Relaxed structures from a DFT study of Ta(NtBu)(NEt2)3 adsorbed on Ru(0001), with a quarter layer of O in hcp hollows (2×2)

They can include metastable forms and reference structures, such as a clean host or a free molecule. Learned potentials proposed many of the starting structures, and made any amorphous part.

A slab (C16H39N4O7Ru112Ta), relaxed in r2SCAN+rVV10 with the first 56 atoms held:
179
Lattice="14.2712 0 0 -7.1356 12.3592 0 0 0 31" pbc="T T F"
Ru 4.077 0.589 5
Ru 11.213 0.589 5
Ru -0.51 1.471 5
Ru 6.626 1.471 5
Ru 2.039 2.354 5
Ru 9.174 2.354 5
Ru 4.587 3.237 5
Ru 11.723 3.237 5
Ru 0 4.12 5
Ru 7.136 4.12 5
Ru 2.548 5.003 5
Ru 9.684 5.003 5
Ru -2.039 5.885 5
Ru 5.097 5.885 5
Ru 0.51 6.768 5
Ru 7.645 6.768 5
Ru -4.077 7.651 5
Ru 3.058 7.651 5
Ru -1.529 8.534 5
Ru 5.607 8.534 5
Ru 1.019 9.416 5
Ru 8.155 9.416 5
Ru -3.568 10.299 5
Ru 3.568 10.299 5
Ru -1.019 11.182 5
Ru 6.116 11.182 5
Ru -5.606 12.065 5
Ru 1.529 12.065 5
Ru 5.606 0.294 7.126
Ru 12.742 0.294 7.126
Ru 1.019 1.177 7.126
Ru 8.155 1.177 7.126
Ru 3.568 2.06 7.126
Ru 10.703 2.06 7.126
Ru -1.019 2.943 7.126
Ru 6.116 2.943 7.126
Ru 1.529 3.825 7.126
Ru 8.665 3.825 7.126
Ru 4.077 4.708 7.126
Ru 11.213 4.708 7.126
Ru -0.51 5.591 7.126
Ru 6.626 5.591 7.126
Ru 2.039 6.474 7.126
Ru 9.174 6.474 7.126
Ru -2.549 7.357 7.126
Ru 4.587 7.357 7.126
Ru 0 8.239 7.126
Ru 7.136 8.239 7.126
Ru -4.587 9.122 7.126
Ru 2.548 9.122 7.126
Ru -2.039 10.005 7.126
Ru 5.097 10.005 7.126
Ru 0.51 10.888 7.126
Ru 7.645 10.888 7.126
Ru -4.077 11.771 7.126
Ru 3.058 11.771 7.126
Ru 4.074 0.585 9.22
Ru 9.177 2.348 9.218
Ru -0.001 4.116 9.218
Ru 5.099 5.885 9.217
Ru -4.079 7.648 9.219
Ru 1.019 9.415 9.22
Ru 6.117 11.179 9.228
Ru 11.237 0.604 9.286
Ru 6.634 1.441 9.274
Ru -0.545 1.471 9.275
Ru 2.058 2.375 9.268
Ru 4.558 3.241 9.274
Ru 11.732 3.206 9.281
Ru 7.154 4.138 9.273
Ru 2.555 4.975 9.274
Ru 9.655 5.007 9.276
Ru -2.022 5.907 9.274
Ru 7.657 6.737 9.27
Ru 0.479 6.774 9.275
Ru 3.073 7.671 9.278
Ru -1.521 8.504 9.275
Ru 5.575 8.545 9.27
Ru 8.175 9.436 9.265
Ru -3.594 10.301 9.277
Ru 3.58 10.273 9.284
Ru -1.001 11.203 9.277
Ru -5.597 12.031 9.266
Ru 1.501 12.067 9.277
Ru 1.015 1.182 11.277
Ru 6.114 2.941 11.269
Ru 11.212 4.707 11.272
Ru 2.034 6.472 11.271
Ru 7.117 8.23 11.285
Ru -2.041 10.002 11.273
Ru 3.058 11.77 11.302
Ru 5.703 0.276 11.373
Ru 12.73 0.354 11.397
Ru 8.085 1.116 11.357
Ru 10.805 2.049 11.369
Ru 3.547 2.148 11.362
Ru -1.085 2.875 11.368
Ru 1.623 3.816 11.362
Ru 8.635 3.913 11.367
Ru 4.014 4.635 11.365
Ru 6.721 5.557 11.358
Ru -0.545 5.683 11.364
Ru 9.126 6.405 11.363
Ru -2.459 7.342 11.376
Ru 4.546 7.437 11.357
Ru -0.059 8.173 11.372
Ru 2.643 9.099 11.367
Ru -4.615 9.204 11.361
Ru 5.048 9.945 11.384
Ru 7.73 10.863 11.359
Ru 0.47 10.966 11.365
Ru -4.13 11.7 11.37
O 4.083 0.597 12.504
O 9.173 2.353 12.49
O -0.006 4.132 12.486
O 5.1 5.87 12.49
O -4.085 7.658 12.514
O 1.03 9.415 12.505
O 6.18 11.138 12.661
H 0.835 1.266 13.109
H 6.618 7.977 13.104
H 3.179 12.358 13.241
H -4.671 11.234 13.686
H 7.958 8.799 13.97
H 8.176 6.43 14.219
H 4.17 7.056 14.213
C 7.037 8.244 14.176
H 3.424 8.659 14.239
H 2.657 10.877 14.152
C 2.667 11.967 14.158
H 1.645 12.35 14.169
C 1.082 1.181 14.28
H 2.128 1.498 14.315
H 11.019 2.087 14.429
H 0.332 3.187 14.513
H -0.886 1.917 14.749
C -5.059 11.379 14.718
N -6.236 12.225 14.698
H 6.519 6.22 14.786
C 7.374 6.897 14.793
C 0.156 2.192 14.917
C 3.872 7.88 14.862
N 6.103 9.068 14.852
H -5.363 10.37 15.041
Ta 6.344 11.094 15.026
H 3.652 0.417 15.249
N 4.857 12.065 15.152
C 10.643 0.149 15.326
C 10.596 1.679 15.35
H 9.57 2.041 15.439
H 3.105 7.509 15.548
C 5.05 8.435 15.648
H -3.129 11.096 15.618
C -3.921 11.848 15.615
H 7.716 7.025 15.824
H 0.335 2.2 15.995
H 11.181 2.055 16.193
H 5.484 7.642 16.271
H 4.689 9.197 16.345
H 2.959 10.852 16.62
C 2.915 11.942 16.626
H -4.271 11.996 16.638
H 7.819 9.173 16.713
H 1.872 12.248 16.733
N 6.733 10.919 16.992
H 12.853 0.288 17.483
C 7.635 9.896 17.51
H 3.474 12.307 17.488
H 1.037 0.749 17.788
H -5.656 10.328 17.762
C 6.368 11.929 17.981
H 6.106 8.743 18.527
C 0.424 0.313 18.579
C 7.099 9.147 18.728
H 5.78 11.476 18.792
H 7.765 8.318 18.976
H 0.073 1.12 19.226
H -6.076 12.021 19.181
H 7.033 9.79 19.607

A slab (C16H39N4O7Ru112Ta), relaxed in r2SCAN+rVV10 with the first 56 atoms held:
179
Lattice="14.2712 0 0 -7.1356 12.3592 0 0 0 31" pbc="T T F"
Ru 4.077 0.589 5
Ru 11.213 0.589 5
Ru -0.51 1.471 5
Ru 6.626 1.471 5
Ru 2.039 2.354 5
Ru 9.174 2.354 5
Ru 4.587 3.237 5
Ru 11.723 3.237 5
Ru 0 4.12 5
Ru 7.136 4.12 5
Ru 2.548 5.003 5
Ru 9.684 5.003 5
Ru -2.039 5.885 5
Ru 5.097 5.885 5
Ru 0.51 6.768 5
Ru 7.645 6.768 5
Ru -4.077 7.651 5
Ru 3.058 7.651 5
Ru -1.529 8.534 5
Ru 5.607 8.534 5
Ru 1.019 9.416 5
Ru 8.155 9.416 5
Ru -3.568 10.299 5
Ru 3.568 10.299 5
Ru -1.019 11.182 5
Ru 6.116 11.182 5
Ru -5.606 12.065 5
Ru 1.529 12.065 5
Ru 5.606 0.294 7.126
Ru 12.742 0.294 7.126
Ru 1.019 1.177 7.126
Ru 8.155 1.177 7.126
Ru 3.568 2.06 7.126
Ru 10.703 2.06 7.126
Ru -1.019 2.943 7.126
Ru 6.116 2.943 7.126
Ru 1.529 3.825 7.126
Ru 8.665 3.825 7.126
Ru 4.077 4.708 7.126
Ru 11.213 4.708 7.126
Ru -0.51 5.591 7.126
Ru 6.626 5.591 7.126
Ru 2.039 6.474 7.126
Ru 9.174 6.474 7.126
Ru -2.549 7.357 7.126
Ru 4.587 7.357 7.126
Ru 0 8.239 7.126
Ru 7.136 8.239 7.126
Ru -4.587 9.122 7.126
Ru 2.548 9.122 7.126
Ru -2.039 10.005 7.126
Ru 5.097 10.005 7.126
Ru 0.51 10.888 7.126
Ru 7.645 10.888 7.126
Ru -4.077 11.771 7.126
Ru 3.058 11.771 7.126
Ru 4.085 0.588 9.225
Ru 9.167 2.351 9.226
Ru -0.001 4.117 9.217
Ru 5.096 5.886 9.216
Ru -4.077 7.649 9.217
Ru 1.017 9.423 9.232
Ru 6.116 11.179 9.22
Ru 11.226 0.604 9.28
Ru 6.639 1.431 9.265
Ru -0.542 1.474 9.275
Ru 2.055 2.373 9.272
Ru 4.556 3.246 9.27
Ru 11.732 3.205 9.273
Ru 7.156 4.145 9.271
Ru 2.558 4.974 9.273
Ru 9.655 5.008 9.274
Ru -2.024 5.901 9.276
Ru 7.655 6.739 9.274
Ru 0.477 6.766 9.264
Ru 3.083 7.665 9.257
Ru -1.516 8.507 9.27
Ru 5.581 8.537 9.268
Ru 8.176 9.437 9.276
Ru -3.596 10.305 9.277
Ru 3.574 10.279 9.265
Ru -0.983 11.192 9.284
Ru -5.598 12.034 9.273
Ru 1.501 12.052 9.279
Ru 5.674 0.301 11.343
Ru 8.1 1.129 11.344
Ru 1.015 1.175 11.269
Ru 6.113 2.949 11.26
Ru 11.208 4.701 11.27
Ru 2.021 6.475 11.283
Ru -0.043 8.158 11.348
Ru 7.134 8.238 11.268
Ru 2.64 9.1 11.338
Ru -2.033 9.998 11.289
Ru 3.043 11.752 11.288
Ru 12.704 0.377 11.371
Ru 10.797 2.04 11.367
Ru 3.528 2.163 11.363
Ru -1.083 2.867 11.369
Ru 1.616 3.801 11.361
Ru 8.633 3.923 11.367
Ru 4.028 4.644 11.363
Ru 6.721 5.579 11.375
Ru -0.553 5.672 11.364
Ru 9.119 6.412 11.372
Ru -2.457 7.33 11.358
Ru 4.564 7.441 11.353
Ru -4.618 9.208 11.366
Ru 5.039 9.939 11.356
Ru 7.741 10.868 11.37
Ru -4.146 11.708 11.362
Ru 0.464 11.018 11.672
O 4.042 0.609 12.494
O 9.186 2.368 12.494
O -0.002 4.111 12.496
O 5.097 5.901 12.508
O -4.061 7.654 12.505
O 6.123 11.183 12.499
O 1.106 9.246 12.654
H 1.553 6.441 13.201
H -1.689 9.464 13.179
H 6.645 1.737 13.622
H 4.002 8.907 13.739
H 8.866 0.397 13.895
H 2.984 7.297 13.861
N 0.191 11.328 13.885
H -1.807 12.052 13.893
H 3.312 4.984 14.198
C 2.101 6.75 14.189
C -1.876 9.93 14.18
H -2.953 9.986 14.338
H 5.145 10.064 14.328
H -0.439 5.399 14.404
H -1.372 6.893 14.413
C -1.209 11.271 14.363
C 7.958 0.194 14.464
C 7.115 1.46 14.575
H 10.924 0.561 14.673
C 4.32 9.423 14.656
C 2.547 5.441 14.828
Ta 1.352 9.643 14.838
H 7.77 2.285 14.859
H 1.728 4.729 14.933
H -1.469 9.171 14.858
H 5.317 12.08 14.909
C -0.823 6.192 15.048
N 1.259 7.601 14.974
N 3.214 10.253 15.132
H 5.534 7.723 15.179
H 6.323 1.372 15.319
C 11.549 0.062 15.417
H -1.195 11.488 15.437
H 1.138 12.304 15.487
H -1.532 5.738 15.744
C 4.821 8.395 15.663
H 2.981 5.631 15.812
C 0.288 6.895 15.817
H 3.989 7.802 16.049
C 3.661 11.274 16.084
H 11.846 0.8 16.165
N 0.617 9.993 16.424
H 0.807 6.165 16.451
H -0.142 7.638 16.484
H 5.325 8.865 16.509
H 2.785 11.658 16.605
H 4.299 10.811 16.848
H -2.022 10.334 17.111
H -0.451 12.323 17.369
H -1.497 8.717 17.598
C 0.066 10.235 17.729
C -1.399 9.781 17.816
H 1.17 12.086 18.04
C 0.138 11.731 18.071
H 0.869 8.381 18.527
C 0.908 9.45 18.746
H 1.95 9.77 18.692
H -1.789 9.957 18.822
H -0.253 11.909 19.075
H 0.541 9.613 19.762

A slab (C16H39N4O7Ru112Ta), relaxed in r2SCAN+rVV10 with the first 56 atoms held:
179
Lattice="14.2712 0 0 -7.1356 12.3592 0 0 0 31" pbc="T T F"
Ru 4.077 0.589 5
Ru 11.213 0.589 5
Ru -0.51 1.471 5
Ru 6.626 1.471 5
Ru 2.039 2.354 5
Ru 9.174 2.354 5
Ru 4.587 3.237 5
Ru 11.723 3.237 5
Ru 0 4.12 5
Ru 7.136 4.12 5
Ru 2.548 5.003 5
Ru 9.684 5.003 5
Ru -2.039 5.885 5
Ru 5.097 5.885 5
Ru 0.51 6.768 5
Ru 7.645 6.768 5
Ru -4.077 7.651 5
Ru 3.058 7.651 5
Ru -1.529 8.534 5
Ru 5.607 8.534 5
Ru 1.019 9.416 5
Ru 8.155 9.416 5
Ru -3.568 10.299 5
Ru 3.568 10.299 5
Ru -1.019 11.182 5
Ru 6.116 11.182 5
Ru -5.606 12.065 5
Ru 1.529 12.065 5
Ru 5.606 0.294 7.126
Ru 12.742 0.294 7.126
Ru 1.019 1.177 7.126
Ru 8.155 1.177 7.126
Ru 3.568 2.06 7.126
Ru 10.703 2.06 7.126
Ru -1.019 2.943 7.126
Ru 6.116 2.943 7.126
Ru 1.529 3.825 7.126
Ru 8.665 3.825 7.126
Ru 4.077 4.708 7.126
Ru 11.213 4.708 7.126
Ru -0.51 5.591 7.126
Ru 6.626 5.591 7.126
Ru 2.039 6.474 7.126
Ru 9.174 6.474 7.126
Ru -2.549 7.357 7.126
Ru 4.587 7.357 7.126
Ru 0 8.239 7.126
Ru 7.136 8.239 7.126
Ru -4.587 9.122 7.126
Ru 2.548 9.122 7.126
Ru -2.039 10.005 7.126
Ru 5.097 10.005 7.126
Ru 0.51 10.888 7.126
Ru 7.645 10.888 7.126
Ru -4.077 11.771 7.126
Ru 3.058 11.771 7.126
Ru 4.079 0.584 9.22
Ru 9.175 2.352 9.22
Ru 0.001 4.116 9.218
Ru 5.095 5.883 9.218
Ru -4.079 7.649 9.217
Ru 1.019 9.414 9.216
Ru 6.115 11.18 9.219
Ru 11.232 0.61 9.278
Ru 6.635 1.442 9.275
Ru -0.54 1.476 9.278
Ru 2.056 2.374 9.276
Ru 4.559 3.242 9.278
Ru 11.732 3.206 9.279
Ru 7.155 4.139 9.277
Ru 2.558 4.97 9.274
Ru 9.654 5.007 9.277
Ru -2.022 5.904 9.276
Ru 7.655 6.737 9.275
Ru 0.479 6.772 9.272
Ru 3.078 7.672 9.274
Ru -1.52 8.506 9.277
Ru 5.579 8.539 9.277
Ru 8.172 9.438 9.276
Ru -3.595 10.305 9.281
Ru 3.578 10.271 9.275
Ru -1.004 11.202 9.277
Ru -5.598 12.035 9.277
Ru 1.501 12.071 9.276
Ru 1.016 1.174 11.272
Ru 6.116 2.941 11.272
Ru 11.21 4.704 11.276
Ru 2.038 6.469 11.29
Ru 7.135 8.237 11.271
Ru -2.033 10.004 11.305
Ru 3.058 11.77 11.273
Ru 5.698 0.286 11.367
Ru 12.713 0.377 11.375
Ru 8.099 1.11 11.369
Ru 10.797 2.041 11.378
Ru 3.536 2.147 11.371
Ru -1.078 2.873 11.376
Ru 1.618 3.797 11.367
Ru 8.635 3.907 11.374
Ru 4.027 4.635 11.367
Ru 6.724 5.572 11.372
Ru -0.545 5.669 11.361
Ru 9.115 6.406 11.371
Ru -2.459 7.331 11.358
Ru 4.568 7.443 11.365
Ru -0.06 8.167 11.357
Ru 2.64 9.112 11.362
Ru -4.623 9.203 11.364
Ru 5.039 9.937 11.371
Ru 7.738 10.868 11.375
Ru 0.487 10.976 11.36
Ru -4.142 11.707 11.368
O 4.069 0.589 12.506
O 9.174 2.351 12.509
O 0.006 4.12 12.513
O 5.105 5.886 12.501
O -4.071 7.653 12.506
O 1.01 9.411 12.493
O 6.116 11.179 12.509
H 2.142 6.574 13.198
H -1.821 10.096 13.349
H 10.905 5.379 13.933
H 3.519 8.238 14.045
H -1.274 6.595 14.143
H -2.217 8.552 14.135
H -4.197 9.896 14.146
H -1.314 12.332 14.149
H 2.869 4.493 14.315
H 0.885 5.879 14.273
C 1.849 6.388 14.326
H 0.399 11.91 14.264
C -2.078 9.61 14.38
H 2.171 10.299 14.404
H 3.92 5.844 14.741
H -1.072 4.99 14.788
C -3.404 10.206 14.83
H -3.384 11.296 14.839
C -0.488 12.172 14.846
C 2.915 5.441 14.858
C -3.082 5.747 14.927
C -1.576 5.946 14.988
N 1.739 7.648 14.952
C 2.991 8.396 15.003
H -3.621 6.682 15.096
C 2.786 9.886 15.206
H 3.749 10.401 15.203
H 6.839 0.764 15.348
N -0.985 9.757 15.285
H 10.853 5.006 15.653
H 3.649 7.996 15.786
H -3.647 9.846 15.833
H 2.723 5.253 15.918
C -0.809 11.091 15.866
Ta 0.036 8.137 15.973
N -1.082 6.542 16.23
H 2.296 10.092 16.162
H -1.707 11.374 16.432
H 0.003 11.023 16.588
H -1.091 3.77 16.709
H 0.345 4.527 17.41
C -1.401 5.801 17.447
C -0.739 4.43 17.504
H -2.488 5.691 17.541
N 0.579 8.58 17.599
H 3.21 9.032 18.056
H -1.069 6.409 18.286
H 1.625 10.969 18.327
H -0.959 3.945 18.457
H 2.745 7.414 18.602
C 2.668 8.48 18.825
C 1.194 8.906 18.856
C 1.097 10.415 19.106
H 0.054 10.734 19.111
H 0.564 7.077 19.835
H 3.145 8.671 19.789
C 0.469 8.155 19.979
H -0.591 8.414 19.985
H 1.545 10.673 20.069
H 0.896 8.411 20.951

A slab (C16H39N4O7Ru112Ta), relaxed in r2SCAN+rVV10 with the first 56 atoms held:
179
Lattice="14.2712 0 0 -7.1356 12.3592 0 0 0 31" pbc="T T F"
Ru 4.077 0.589 5
Ru 11.213 0.589 5
Ru -0.51 1.471 5
Ru 6.626 1.471 5
Ru 2.039 2.354 5
Ru 9.174 2.354 5
Ru 4.587 3.237 5
Ru 11.723 3.237 5
Ru 0 4.12 5
Ru 7.136 4.12 5
Ru 2.548 5.003 5
Ru 9.684 5.003 5
Ru -2.039 5.885 5
Ru 5.097 5.885 5
Ru 0.51 6.768 5
Ru 7.645 6.768 5
Ru -4.077 7.651 5
Ru 3.058 7.651 5
Ru -1.529 8.534 5
Ru 5.607 8.534 5
Ru 1.019 9.416 5
Ru 8.155 9.416 5
Ru -3.568 10.299 5
Ru 3.568 10.299 5
Ru -1.019 11.182 5
Ru 6.116 11.182 5
Ru -5.606 12.065 5
Ru 1.529 12.065 5
Ru 5.606 0.294 7.126
Ru 12.742 0.294 7.126
Ru 1.019 1.177 7.126
Ru 8.155 1.177 7.126
Ru 3.568 2.06 7.126
Ru 10.703 2.06 7.126
Ru -1.019 2.943 7.126
Ru 6.116 2.943 7.126
Ru 1.529 3.825 7.126
Ru 8.665 3.825 7.126
Ru 4.077 4.708 7.126
Ru 11.213 4.708 7.126
Ru -0.51 5.591 7.126
Ru 6.626 5.591 7.126
Ru 2.039 6.474 7.126
Ru 9.174 6.474 7.126
Ru -2.549 7.357 7.126
Ru 4.587 7.357 7.126
Ru 0 8.239 7.126
Ru 7.136 8.239 7.126
Ru -4.587 9.122 7.126
Ru 2.548 9.122 7.126
Ru -2.039 10.005 7.126
Ru 5.097 10.005 7.126
Ru 0.51 10.888 7.126
Ru 7.645 10.888 7.126
Ru -4.077 11.771 7.126
Ru 3.058 11.771 7.126
Ru 4.078 0.584 9.218
Ru 9.175 2.35 9.223
Ru 0.001 4.115 9.217
Ru 5.096 5.891 9.225
Ru -4.077 7.648 9.217
Ru 1.029 9.416 9.232
Ru 6.115 11.172 9.226
Ru 11.228 0.602 9.281
Ru 6.634 1.446 9.267
Ru -0.539 1.479 9.274
Ru 2.055 2.374 9.278
Ru 4.559 3.24 9.273
Ru 11.733 3.202 9.275
Ru 7.154 4.14 9.27
Ru 2.554 4.97 9.274
Ru 9.656 5.008 9.272
Ru -2.023 5.903 9.274
Ru 7.657 6.735 9.268
Ru 0.482 6.778 9.262
Ru 3.072 7.692 9.274
Ru -1.528 8.499 9.259
Ru 5.57 8.548 9.271
Ru 8.177 9.439 9.273
Ru -3.597 10.305 9.277
Ru 3.56 10.266 9.286
Ru -1.01 11.209 9.258
Ru -5.597 12.034 9.274
Ru 1.513 12.072 9.266
Ru 1.017 1.171 11.271
Ru 6.117 2.941 11.268
Ru 11.213 4.702 11.269
Ru 2.043 6.476 11.278
Ru 4.601 7.424 11.344
Ru -0.079 8.187 11.34
Ru 7.142 8.235 11.261
Ru -2.033 9.996 11.272
Ru 0.468 10.976 11.329
Ru 3.048 11.743 11.289
Ru 5.691 0.28 11.35
Ru 12.715 0.377 11.364
Ru 8.101 1.109 11.371
Ru 10.805 2.034 11.37
Ru 3.54 2.142 11.372
Ru -1.077 2.873 11.376
Ru 1.619 3.798 11.369
Ru 8.64 3.912 11.363
Ru 4.027 4.619 11.358
Ru 6.732 5.564 11.367
Ru -0.541 5.671 11.357
Ru 9.118 6.403 11.367
Ru -2.455 7.325 11.362
Ru -4.617 9.2 11.368
Ru 5.048 9.93 11.367
Ru 7.753 10.865 11.371
Ru -4.135 11.707 11.372
Ru 2.657 9.069 11.672
O 4.09 0.588 12.51
O 9.19 2.374 12.492
O 0.003 4.128 12.508
O 5.113 5.846 12.501
O -4.069 7.64 12.504
O 6.137 11.194 12.49
O 0.831 9.502 12.635
H 2.749 6.347 13.018
H -1.436 10.045 13.409
H 1.105 7.059 13.484
H 8.062 0.548 13.597
C 2.157 6.971 13.782
H 4.77 7.74 13.877
N 2.735 8.325 13.853
H -2.506 8.734 13.934
H 4.478 10.339 13.901
H -0.343 11.761 13.936
C -1.834 9.515 14.308
C 7.555 0.014 14.431
H 10.934 0.213 14.457
H -2.359 6.683 14.501
C 4.062 8.306 14.499
H -3.432 10.95 14.496
H 6.045 1.503 14.717
H 9.843 1.577 14.7
H 1.677 5.126 14.718
H -0.691 6.142 14.697
C 4.588 9.694 14.774
Ta 1.188 9.518 14.924
C 2.221 6.035 14.986
N -0.721 8.907 15.032
H 5.649 9.664 15.028
C -2.642 10.522 15.118
N 1.362 11.5 15.101
C 10.375 0.773 15.212
H 3.243 5.753 15.238
C -1.554 6.551 15.228
C 6.862 1.061 15.293
H 3.974 7.764 15.447
H -2.011 11.333 15.481
H 7.541 1.864 15.58
H 4.051 10.152 15.604
H 11.093 1.228 15.897
H 1.744 6.49 15.852
C -1.2 7.854 15.938
H -1.887 5.806 15.955
H -3.111 10.043 15.979
C 2.292 12.214 15.974
H 6.445 0.617 16.2
H -2.077 8.213 16.492
H 2.86 11.471 16.529
N 1.743 9.039 16.552
H 8.868 0.436 16.718
H -0.416 7.671 16.671
H 4.233 8.762 17.608
H 2.736 6.744 17.781
C 2.082 8.816 17.933
H 1 6.926 18.089
H 3.619 10.361 18.059
C 3.511 9.29 18.233
C 1.987 7.332 18.314
H 1.143 10.679 18.521
H 0.068 9.278 18.598
C 1.088 9.621 18.784
H 3.758 9.094 19.279
H 2.166 7.212 19.385
H 1.308 9.509 19.848

The free adsorbate (C16H39N4Ta), relaxed in r2SCAN+rVV10:
60
C16H39N4Ta
Ta 0.091 -0.122 -0.209
C -3.688 0.631 0.38
C -2.673 1.494 -0.379
C -3.106 1.638 -1.843
C -2.6 2.883 0.268
N -1.38 0.876 -0.327
H -3.758 -0.359 -0.076
H -4.68 1.089 0.368
H -3.374 0.508 1.419
H -4.085 2.117 -1.916
H -3.161 0.657 -2.319
H -2.38 2.242 -2.39
H -1.89 3.514 -0.269
H -2.267 2.801 1.305
H -3.577 3.372 0.254
C 0.96 2.129 2.825
C 0.125 0.856 2.736
N 0.614 -0.067 1.717
C 1.631 -0.99 2.214
C 1.037 -2.211 2.908
H 0.917 2.668 1.876
H 2.007 1.9 3.037
H 0.593 2.788 3.615
H -0.909 1.118 2.502
H 0.111 0.355 3.714
H 2.315 -0.463 2.894
H 2.256 -1.333 1.38
H 0.406 -1.915 3.748
H 1.822 -2.869 3.29
H 0.423 -2.774 2.203
C 1.455 -3.888 -0.768
C 0.653 -2.847 -1.544
N -0.222 -2.041 -0.701
C -1.462 -2.703 -0.306
C -2.499 -2.774 -1.422
H 2.081 -4.477 -1.442
H 0.801 -4.579 -0.233
H 2.102 -3.405 -0.032
H 0.069 -3.347 -2.329
H 1.342 -2.18 -2.071
H -1.247 -3.715 0.066
H -1.887 -2.157 0.543
H -2.139 -3.355 -2.271
H -3.42 -3.242 -1.065
H -2.733 -1.768 -1.774
C 1.29 3.189 -1.459
C 1.407 1.878 -2.228
N 1.474 0.697 -1.372
C 2.805 0.139 -1.177
C 3.77 1.021 -0.394
H 0.394 3.164 -0.836
H 1.209 4.034 -2.148
H 2.15 3.354 -0.81
H 2.295 1.898 -2.873
H 0.541 1.781 -2.888
H 2.705 -0.823 -0.65
H 3.242 -0.12 -2.154
H 4.718 0.503 -0.23
H 3.985 1.945 -0.933
H 3.34 1.281 0.575
